Relaxed surfaces of La2Mg7 (P-3m1)

Miller indices refer to the conventional cell with roughly a = 5.2 Å, c = 9.6 Å. A slab's termination, or an adsorbate's site, needn't be the most stable one. Unless it was free, the lattice is the bulk crystal's, which may come from another functional.

A (11-20) slab (8 La and 28 Mg atoms), relaxed in r2SCAN+rVV10:
36
Lattice="9.0614 0 0 0 9.8801 0 0 0 23.4874" pbc="T T F"
Mg 1.506 1.053 7.579
Mg 7.555 8.827 7.579
Mg 4.299 3.474 7.688
Mg 4.762 6.406 7.688
La 7.477 2.216 7.752
La 1.584 7.664 7.752
Mg 4.531 0 7.987
Mg 1.355 4.254 8.006
Mg 7.707 5.626 8.006
La 2.966 2.029 10.328
La 6.096 7.851 10.328
Mg 0 0 10.395
Mg 5.978 4.295 10.388
Mg 3.083 5.585 10.388
Mg 6.073 1.151 10.473
Mg 8.935 3.402 10.524
Mg 0.126 6.478 10.524
Mg 2.989 8.729 10.473
Mg 1.542 1.151 13.014
Mg 4.405 3.402 12.964
Mg 4.657 6.478 12.964
Mg 7.519 8.729 13.014
Mg 4.531 0 13.092
Mg 1.447 4.295 13.099
Mg 7.614 5.585 13.099
La 7.497 2.029 13.159
La 1.565 7.851 13.159
Mg 0 0 15.501
Mg 5.885 4.254 15.482
Mg 3.176 5.626 15.482
La 2.947 2.216 15.735
La 6.115 7.664 15.735
Mg 8.83 3.474 15.8
Mg 0.232 6.406 15.8
Mg 6.037 1.053 15.908
Mg 3.025 8.827 15.908

A (10-13) slab (8 La and 28 Mg atoms), relaxed in r2SCAN+rVV10 with the first 18 atoms held:
36
Lattice="5.2316 0 0 2.6158 16.8037 0 0 0 23.8748" pbc="T T F"
Mg 2.616 0.12 10.484
La 5.232 9.475 10.511
Mg 5.232 13.213 10.517
Mg 2.616 3.957 10.626
Mg 5.232 5.809 10.605
Mg 2.616 7.661 10.585
La 5.232 2.143 10.699
Mg 2.616 11.499 10.727
Mg 2.616 15.209 10.694
Mg 2.616 13.259 13.148
Mg 5.232 3.996 13.249
La 2.616 5.81 13.175
Mg 2.616 9.548 13.181
Mg 5.232 0.293 13.29
Mg 2.616 2.144 13.269
Mg 5.232 7.834 13.391
Mg 5.232 11.544 13.358
La 5.232 15.282 13.363
Mg 5.232 3.734 7.816
Mg 5.232 7.753 7.817
Mg 5.232 11.214 7.781
La 2.616 13.183 7.852
Mg 5.232 0.093 8.023
La 2.616 5.782 7.99
Mg 5.232 15.275 7.984
Mg 2.616 2.087 8.184
Mg 2.616 9.572 8.175
Mg 5.232 5.866 15.691
Mg 2.616 15.185 15.7
La 5.232 2.172 15.885
Mg 2.616 7.861 15.852
Mg 5.232 9.482 15.891
La 2.616 11.574 16.023
Mg 2.616 0.201 16.057
Mg 2.616 4.22 16.059
Mg 5.232 13.543 16.093

A (02-23) slab (12 La and 42 Mg atoms), relaxed in r2SCAN+rVV10:
54
Lattice="5.2316 0 0 -2.6158 23.9836 0 0 0 25.1424" pbc="T T F"
La 0 8.089 7.609
Mg 0 2.921 7.801
La 0 13.227 7.812
Mg 2.616 21.492 7.775
Mg 0 23.892 7.77
Mg 2.616 5.391 7.968
Mg 2.616 10.645 7.991
Mg 0 18.363 8.076
Mg 2.616 15.931 8.153
Mg 2.616 7.845 9.661
Mg 0 10.599 9.675
Mg 2.616 13.251 9.732
Mg 0 15.915 9.742
Mg 0 0.055 9.763
Mg 2.616 18.806 9.751
La 0 21.371 9.821
La 2.616 2.606 9.858
Mg 0 5.296 9.875
Mg 0 8.014 11.449
La 2.616 10.617 11.549
Mg 2.616 0.011 11.629
Mg 2.616 5.484 11.58
Mg 0 13.189 11.598
Mg 0 2.669 11.682
La 2.616 15.804 11.711
Mg 0 18.408 11.677
Mg 2.616 21.183 11.785
La 0 0.039 13.431
Mg 2.616 18.644 13.358
Mg 2.616 2.655 13.545
Mg 2.616 13.175 13.461
Mg 0 15.832 13.513
Mg 0 21.419 13.465
La 0 5.227 13.594
Mg 0 10.36 13.562
Mg 2.616 7.83 13.693
Mg 2.616 10.547 15.268
La 0 13.238 15.285
La 0 18.456 15.321
Mg 0 2.592 15.41
Mg 2.616 15.788 15.379
Mg 2.616 21.021 15.391
Mg 0 23.912 15.4
Mg 2.616 5.245 15.468
Mg 0 7.998 15.481
Mg 2.616 23.896 16.99
Mg 0 21.464 17.066
Mg 0 5.198 17.152
Mg 0 10.453 17.174
La 2.616 2.616 17.331
Mg 2.616 12.923 17.341
Mg 0 15.935 17.372
Mg 2.616 18.335 17.367
La 2.616 7.754 17.533

A (31-40) slab (18 La and 63 Mg atoms), relaxed in r2SCAN+rVV10:
81
Lattice="9.8801 0 0 0 18.8628 0 0 0 26.5305" pbc="T T F"
Mg 8.943 15.843 7.868
La 2.362 15.932 7.911
Mg 5.718 15.683 8.138
Mg 6.593 4.989 8.223
Mg 1.051 12.957 8.354
Mg 0.193 4.972 8.454
Mg 3.586 5.054 8.596
La 7.692 12.942 8.643
Mg 4.27 13.031 8.704
La 2.087 2.09 8.884
Mg 8.675 2.183 8.915
Mg 3.149 10.206 9.184
Mg 5.469 2.302 9.354
Mg 8.357 7.481 9.479
Mg 6.101 10.074 9.503
Mg 9.796 10.288 9.658
Mg 0.734 18.129 9.68
La 7.426 18.111 9.839
Mg 4.024 18.235 9.777
La 1.816 7.329 10.32
Mg 5.361 7.157 10.379
Mg 0.058 15.194 10.752
Mg 3.87 15.238 10.797
Mg 6.831 15.101 10.933
La 7.981 4.52 11.048
Mg 1.35 4.255 11.224
La 2.042 12.438 11.43
Mg 4.441 4.374 11.451
Mg 5.589 12.353 11.646
Mg 8.714 12.413 11.713
Mg 0.01 1.427 11.909
Mg 3.426 1.544 11.982
Mg 6.56 1.574 12.147
La 7.802 9.319 12.243
Mg 4.245 9.496 12.212
Mg 1.129 9.545 12.547
La 2.067 17.374 12.597
Mg 8.753 17.429 12.737
Mg 5.585 17.429 12.786
Mg 3.413 6.664 13.193
Mg 6.467 6.395 13.338
Mg 0 6.529 13.265
Mg 4.295 14.493 13.744
Mg 1.127 14.493 13.793
La 7.813 14.548 13.934
Mg 8.751 3.513 13.983
Mg 5.635 3.563 14.319
La 2.078 3.74 14.287
Mg 3.32 11.485 14.383
Mg 6.454 11.515 14.548
Mg 9.87 11.632 14.621
Mg 1.166 0.646 14.818
Mg 4.291 0.706 14.885
La 7.838 0.621 15.101
Mg 5.439 8.685 15.079
Mg 8.531 8.804 15.306
La 1.899 8.539 15.483
Mg 3.049 16.82 15.597
Mg 6.01 16.684 15.734
Mg 9.822 16.728 15.778
La 8.064 5.73 16.211
Mg 4.52 5.902 16.152
La 2.454 13.81 16.692
Mg 5.856 13.687 16.753
Mg 0.084 2.77 16.872
Mg 9.146 13.793 16.85
Mg 3.78 2.984 17.027
Mg 1.523 5.577 17.052
Mg 4.411 10.756 17.176
Mg 6.731 2.853 17.346
Mg 1.206 10.876 17.615
La 7.793 10.969 17.647
Mg 5.61 0.028 17.827
La 2.189 0.117 17.888
Mg 6.294 8.005 17.935
Mg 9.687 8.087 18.077
Mg 8.829 0.102 18.177
Mg 3.287 8.07 18.307
Mg 4.162 16.238 18.393
La 7.518 15.989 18.62
Mg 0.937 16.079 18.662

A (10-14) slab (10 La and 35 Mg atoms), relaxed in r2SCAN+rVV10 with the first 17 atoms held:
45
Lattice="5.2316 0 0 0 20.6411 0 0 0 26.0504" pbc="T T F"
Mg 2.616 6.568 11.075
La 0 8.377 11.236
Mg 2.616 10.356 11.711
Mg 0 12.083 11.724
Mg 2.616 14.039 12.157
Mg 0 15.766 12.17
La 2.616 17.745 12.645
Mg 0 19.553 12.807
Mg 2.616 0.751 13.025
Mg 0 2.59 13.244
La 2.616 4.399 13.405
Mg 0 6.378 13.88
Mg 2.616 8.105 13.893
Mg 0 10.061 14.326
Mg 2.616 11.788 14.339
La 0 13.767 14.814
Mg 2.616 15.575 14.975
Mg 0 3.231 7.858
Mg 2.616 1.506 8.033
La 2.616 5.086 8.264
Mg 0 7.035 8.315
Mg 0 10.445 8.753
Mg 2.616 8.769 8.927
La 2.616 12.396 9.065
Mg 0 14.45 9.506
Mg 2.616 16.067 9.737
Mg 2.616 19.579 9.856
Mg 0 17.988 10.132
La 0 1.042 10.345
Mg 2.616 2.947 10.661
Mg 0 4.761 10.821
Mg 0 17.383 15.23
Mg 2.616 19.197 15.389
La 0 0.46 15.705
Mg 0 4.156 15.918
Mg 2.616 2.565 16.195
Mg 2.616 6.077 16.314
Mg 0 7.694 16.544
La 2.616 9.748 16.986
Mg 2.616 13.374 17.123
Mg 0 11.699 17.297
Mg 0 15.108 17.736
La 2.616 17.058 17.786
Mg 2.616 20.638 18.017
Mg 0 18.913 18.193

A (21-31) slab (14 La and 49 Mg atoms), relaxed in r2SCAN+rVV10:
63
Lattice="11.1798 0 0 5.0594 12.4149 0 0 0 27.3033" pbc="T T F"
La 8.341 11.048 7.972
Mg 4.391 2.048 8.163
Mg 8.543 7.598 8.173
Mg 11.464 12.157 8.519
Mg 9.015 4.349 8.766
Mg 9.22 1.172 8.903
Mg 11.219 9.081 8.85
Mg 11.69 6.066 9.124
La 14.395 10.317 9.197
La 12.092 2.629 9.385
Mg 6.307 5.707 9.721
Mg 3.24 7.008 9.658
Mg 5.883 11.901 9.899
Mg 3.757 4.077 10.321
Mg 6.351 8.803 10.298
Mg 3.696 0.755 10.719
La 6.866 2.476 10.822
Mg 9.372 10.127 10.996
La 9.156 6.765 11.136
Mg 12.11 11.493 11.378
Mg 9.854 3.588 11.603
Mg 12.386 8.34 11.763
Mg 9.956 0.487 11.989
Mg 12.55 5.152 12.106
Mg 4.054 9.689 12.266
Mg 1.616 2.069 12.642
La 4.642 6.54 12.599
La 6.85 11.145 12.866
Mg 4.435 3.163 13.158
Mg 4.943 0.159 13.481
Mg 7.342 8.039 13.454
Mg 7.508 4.803 13.652
Mg 7.673 1.568 13.85
Mg 10.072 9.448 13.823
Mg 10.58 6.444 14.145
La 13.224 10.877 14.438
La 10.373 3.067 14.705
Mg 13.399 7.538 14.661
Mg 16.02 12.333 15.038
Mg 2.465 4.455 15.197
Mg 5.059 9.12 15.315
Mg 2.629 1.267 15.541
Mg 5.161 6.019 15.7
Mg 7.965 10.529 15.925
La 5.859 2.842 16.168
Mg 10.703 11.895 16.307
La 8.149 7.131 16.481
Mg 11.319 8.851 16.584
Mg 8.664 0.804 17.006
Mg 11.258 5.53 16.982
Mg 14.191 10.121 17.405
Mg 11.775 2.599 17.645
Mg 8.708 3.9 17.582
La 2.923 6.978 17.919
La 5.68 11.704 18.107
Mg 3.325 3.541 18.179
Mg 5.795 8.435 18.4
Mg 3.796 0.525 18.453
Mg 6 5.258 18.537
Mg 8.611 9.865 18.784
Mg 6.472 2.009 19.131
Mg 10.624 7.559 19.14
La 11.733 10.974 19.331

A (22-41) slab (16 La and 56 Mg atoms), relaxed in r2SCAN+rVV10 with the first 28 atoms held:
72
Lattice="9.0614 0 0 4.5307 19.9327 0 0 0 25.8805" pbc="T T F"
Mg 4.531 12.865 11.006
Mg 10.572 13.696 11.116
Mg 7.551 15.001 11.289
Mg 4.531 15.832 11.399
La 10.572 17.185 11.578
Mg 7.551 18.183 11.71
Mg 4.531 19.246 11.85
Mg 6.041 0.376 11.991
La 3.02 1.375 12.123
Mg 9.061 2.727 12.302
Mg 6.041 3.558 12.412
Mg 3.02 4.863 12.585
Mg 9.061 5.694 12.695
La 6.041 7.047 12.874
Mg 3.02 8.045 13.006
Mg 9.061 9.108 13.147
Mg 6.041 10.171 13.288
La 3.02 11.17 13.42
Mg 9.061 12.522 13.599
Mg 6.041 13.353 13.709
Mg 12.082 14.658 13.882
Mg 9.061 15.489 13.992
La 6.041 16.841 14.171
Mg 12.082 17.84 14.303
Mg 9.061 18.903 14.444
Mg 1.51 0.033 14.584
La 7.551 1.032 14.717
Mg 4.531 2.384 14.896
Mg 3.455 8.73 7.863
Mg 6.031 10.588 8.014
Mg 9.238 10.035 8.172
La 3.028 11.958 8.179
Mg 8.99 13.378 8.388
Mg 5.96 13.956 8.617
Mg 9.256 16.3 8.673
Mg 12.169 15.301 8.804
La 6.077 17.401 8.923
Mg 12.039 18.519 8.977
Mg 1.546 0.757 9.261
Mg 9.047 19.572 9.414
La 7.501 1.826 9.486
Mg 4.425 3.308 9.79
Mg 1.379 3.936 9.943
Mg 4.529 6.328 9.877
Mg 7.211 8.302 10.015
Mg 7.506 5.188 10.107
La 10.445 7.435 10.217
Mg 4.472 9.55 10.672
Mg 10.64 10.589 10.751
La 7.56 11.475 10.761
Mg 1.515 3.173 14.896
Mg 7.526 4.62 15.12
Mg 4.56 5.373 15.194
La 1.52 6.56 15.634
Mg 7.629 7.83 15.559
Mg 4.595 8.688 15.706
Mg 10.623 9.864 16.017
La 7.479 10.968 16.113
Mg 10.494 13.04 16.192
Mg 4.271 11.94 16.396
Mg 7.687 14.401 16.397
Mg 4.662 14.878 16.548
La 10.648 16.356 16.82
Mg 4.559 18.37 16.88
Mg 7.585 17.618 17.027
Mg 10.335 19.575 17.253
La 2.73 1.01 17.395
Mg 5.973 2.862 17.509
Mg 9.149 3.857 17.566
Mg 3.248 4.351 17.649
La 6.194 6.202 17.896
Mg 8.425 1.054 18.171

A (01-14) slab (10 La and 35 Mg atoms), relaxed in r2SCAN+rVV10:
45
Lattice="5.2316 0 0 0 20.6411 0 0 0 26.4466" pbc="T T F"
La 0 5.847 8.101
Mg 2.616 17.812 8.301
Mg 0 9.156 8.532
Mg 2.616 0.696 8.917
Mg 0 12.484 9.006
Mg 0 16.013 9.105
Mg 2.616 4.111 9.231
Mg 0 2.209 9.616
Mg 2.616 7.184 9.721
Mg 2.616 13.99 9.715
La 0 19.293 9.832
La 2.616 10.534 9.92
Mg 2.616 16.678 11.167
Mg 0 4.75 11.262
Mg 0 7.88 11.354
Mg 2.616 19.72 11.667
La 2.616 2.319 11.942
Mg 0 10.911 11.897
La 0 14.254 11.867
Mg 2.616 5.727 12.485
Mg 0 17.538 12.597
Mg 2.616 8.724 13.14
Mg 0 0 13.223
Mg 2.616 11.917 13.306
Mg 0 3.103 13.85
Mg 2.616 14.914 13.961
Mg 0 9.731 14.55
La 2.616 18.322 14.505
La 0 6.387 14.579
Mg 2.616 0.922 14.779
Mg 0 12.761 15.092
Mg 0 15.891 15.185
Mg 2.616 3.964 15.28
La 2.616 10.107 16.527
La 0 1.348 16.614
Mg 2.616 6.651 16.731
Mg 2.616 13.457 16.725
Mg 0 18.432 16.831
Mg 2.616 16.53 17.215
Mg 0 4.629 17.342
Mg 0 8.157 17.441
Mg 2.616 19.945 17.53
Mg 0 11.485 17.915
Mg 2.616 2.829 18.146
La 0 14.794 18.346

A (11-25) slab (14 La and 49 Mg atoms), relaxed in r2SCAN+rVV10 with the first 24 atoms held:
63
Lattice="9.0614 0 0 4.5307 16.3914 0 0 0 26.5344" pbc="T T F"
Mg 9.061 5.955 11.237
La 7.551 9.296 11.319
Mg 6.041 12.711 11.5
Mg 4.531 16.097 11.642
Mg 7.551 3.222 11.958
Mg 6.041 6.602 12.092
Mg 4.531 10.118 12.408
Mg 12.082 13.504 12.55
La 6.041 0.528 12.731
Mg 4.531 3.868 12.813
La 3.02 7.209 12.896
Mg 10.572 10.624 13.076
Mg 9.061 14.01 13.219
Mg 3.02 1.135 13.535
Mg 1.51 4.514 13.669
Mg 9.061 8.031 13.984
Mg 7.551 11.417 14.127
La 6.041 14.832 14.308
Mg 9.061 1.781 14.39
La 7.551 5.122 14.472
Mg 6.041 8.536 14.653
Mg 4.531 11.922 14.796
Mg 12.082 15.439 15.111
Mg 6.041 2.427 15.245
La 10.743 6.982 7.961
Mg 2.938 3.49 8.092
La 7.966 13.605 8.219
Mg 9.067 10.187 8.364
Mg 9.025 4.138 8.514
Mg 1.638 0.444 8.578
Mg 7.519 7.383 8.674
Mg 6.113 10.856 8.799
Mg 4.71 14.292 9.128
Mg 7.649 1.352 9.487
La 5.915 4.585 9.566
La 12.017 11.428 9.559
Mg 4.571 1.349 9.679
Mg 4.533 8.114 9.78
Mg 10.718 14.779 10.01
Mg 2.962 5.427 10.404
Mg 10.6 8.727 10.597
Mg 9.105 12.215 10.912
La 1.548 2.594 11.045
Mg 7.53 15.496 11.082
Mg 4.546 5.954 15.482
Mg 3.092 9.332 15.528
La 10.543 12.715 15.848
Mg 9.099 16.071 15.807
La 3.036 3.091 16.112
Mg 10.603 6.482 16.16
Mg 9.193 9.664 16.524
Mg 1.675 0.244 17.025
Mg 7.561 13.585 16.978
Mg 9.019 3.942 17.147
Mg 7.374 7.229 17.144
Mg 4.376 13.81 17.358
La 6.065 10.632 17.498
La 7.523 0.966 17.681
Mg 5.953 4.264 17.652
Mg 4.299 7.702 17.872
Mg 11.819 10.798 18.174
Mg 10.198 14.644 18.453
Mg 4.363 1.215 18.559

A (10-12) slab (16 La and 56 Mg atoms), relaxed in r2SCAN+rVV10 with the first 26 atoms held:
72
Lattice="10.4632 0 0 0 13.4062 0 0 0 28.9962" pbc="T T F"
La 0 3.707 12.368
La 5.232 3.707 12.368
Mg 2.616 1.681 12.559
Mg 7.847 1.681 12.559
Mg 0 0.043 13.105
Mg 5.232 0.043 13.105
Mg 2.616 11.458 13.329
Mg 7.847 11.458 13.329
Mg 0 9.819 13.875
Mg 5.232 9.819 13.875
La 2.616 7.793 14.066
La 7.847 7.793 14.066
Mg 0 6.03 14.498
Mg 5.232 6.03 14.498
Mg 2.616 4.219 14.886
Mg 7.847 4.219 14.886
Mg 0 2.408 15.275
Mg 5.232 2.408 15.275
La 2.616 0.645 15.707
La 7.847 0.645 15.707
Mg 0 12.025 15.898
Mg 5.232 12.025 15.898
Mg 2.616 10.387 16.444
Mg 7.847 10.387 16.444
Mg 0 8.396 16.668
Mg 5.232 8.396 16.668
Mg 0 12.319 8.002
Mg 0 8.788 8.161
Mg 5.232 8.515 8.505
Mg 2.634 10.335 8.494
Mg 7.829 10.335 8.494
La 2.52 6.768 8.99
La 7.943 6.768 8.99
Mg 0 4.544 9.19
Mg 5.232 4.81 9.231
Mg 2.651 3.16 9.902
Mg 7.812 3.16 9.902
Mg 0 1.249 10.146
Mg 5.232 1.176 10.108
Mg 2.582 13.027 10.259
Mg 7.881 13.027 10.259
La 0 10.848 10.672
La 5.232 10.92 10.707
Mg 2.656 9.062 11.226
Mg 7.808 9.062 11.226
Mg 0 7.277 11.499
Mg 5.232 7.269 11.502
Mg 2.625 5.509 11.928
Mg 7.838 5.509 11.928
Mg 2.625 6.668 17.082
Mg 7.838 6.668 17.082
La 0 4.705 17.5
La 5.232 4.707 17.456
Mg 2.629 2.921 17.841
Mg 7.834 2.921 17.841
Mg 5.232 1.159 18.105
Mg 0 1.111 18.185
Mg 2.699 12.783 18.681
Mg 7.764 12.783 18.681
La 5.232 10.879 19.103
Mg 2.576 8.787 19.176
Mg 7.887 8.787 19.176
La 0 11.061 19.189
Mg 5.232 7.26 19.606
Mg 0 7.283 19.667
Mg 2.685 5.295 19.828
Mg 7.778 5.295 19.828
Mg 5.232 3.488 20.524
La 2.217 1.78 20.803
La 8.246 1.78 20.803
Mg 0 4.219 20.785
Mg 5.232 0.277 20.961

A (22-41) slab (16 La and 56 Mg atoms), relaxed in r2SCAN+rVV10 with the first 28 atoms held:
72
Lattice="9.0614 0 0 4.5307 19.9327 0 0 0 25.84" pbc="T T F"
Mg 4.531 9.451 10.975
Mg 10.572 10.514 11.116
La 7.551 11.513 11.248
Mg 4.531 12.865 11.427
Mg 10.572 13.696 11.537
Mg 7.551 15.001 11.71
Mg 4.531 15.832 11.82
La 10.572 17.185 11.999
Mg 7.551 18.183 12.131
Mg 4.531 19.246 12.272
Mg 6.041 0.376 12.412
La 3.02 1.375 12.545
Mg 9.061 2.727 12.724
Mg 6.041 3.558 12.834
Mg 3.02 4.863 13.006
Mg 9.061 5.694 13.116
La 6.041 7.047 13.295
Mg 3.02 8.045 13.428
Mg 9.061 9.108 13.568
Mg 6.041 10.171 13.709
La 3.02 11.17 13.841
Mg 9.061 12.522 14.02
Mg 6.041 13.353 14.13
Mg 12.082 14.658 14.303
Mg 9.061 15.489 14.413
La 6.041 16.841 14.592
Mg 12.082 17.84 14.724
Mg 9.061 18.903 14.865
Mg 3.094 8.77 7.979
Mg 9.096 5.767 8.147
Mg 3.114 5.551 8.207
La 6.107 7.451 8.204
Mg 6.08 10.786 8.371
Mg 9.094 9.773 8.525
La 2.994 11.962 8.617
Mg 8.917 13.249 8.761
Mg 5.948 14.007 9.046
Mg 9.226 16.159 9.143
Mg 12.187 15.317 9.223
La 6.08 17.429 9.338
Mg 12.037 18.55 9.408
Mg 1.557 0.784 9.627
Mg 9.05 19.559 9.813
La 7.503 1.876 9.854
Mg 4.341 3.098 9.976
Mg 1.397 3.918 10.347
Mg 7.487 5.237 10.605
La 10.603 7.391 10.574
Mg 4.57 6.009 10.705
Mg 7.552 8.382 10.881
Mg 1.509 0.04 14.959
Mg 4.492 2.413 15.135
Mg 1.574 3.185 15.235
La 7.52 1.03 15.266
Mg 7.665 4.504 15.493
Mg 4.721 5.324 15.864
La 1.558 6.545 15.986
Mg 4.542 8.795 16.027
Mg 7.504 7.637 16.213
Mg 10.617 9.804 16.432
La 7.512 10.925 16.502
Mg 10.466 13.037 16.617
Mg 4.366 12.196 16.696
Mg 7.644 14.347 16.794
Mg 4.675 15.106 17.079
La 10.598 16.393 17.223
Mg 4.498 18.582 17.315
Mg 7.512 17.568 17.469
La 2.955 0.971 17.636
Mg 5.947 2.87 17.633
Mg 9.027 2.655 17.693
Mg 10.498 19.584 17.861
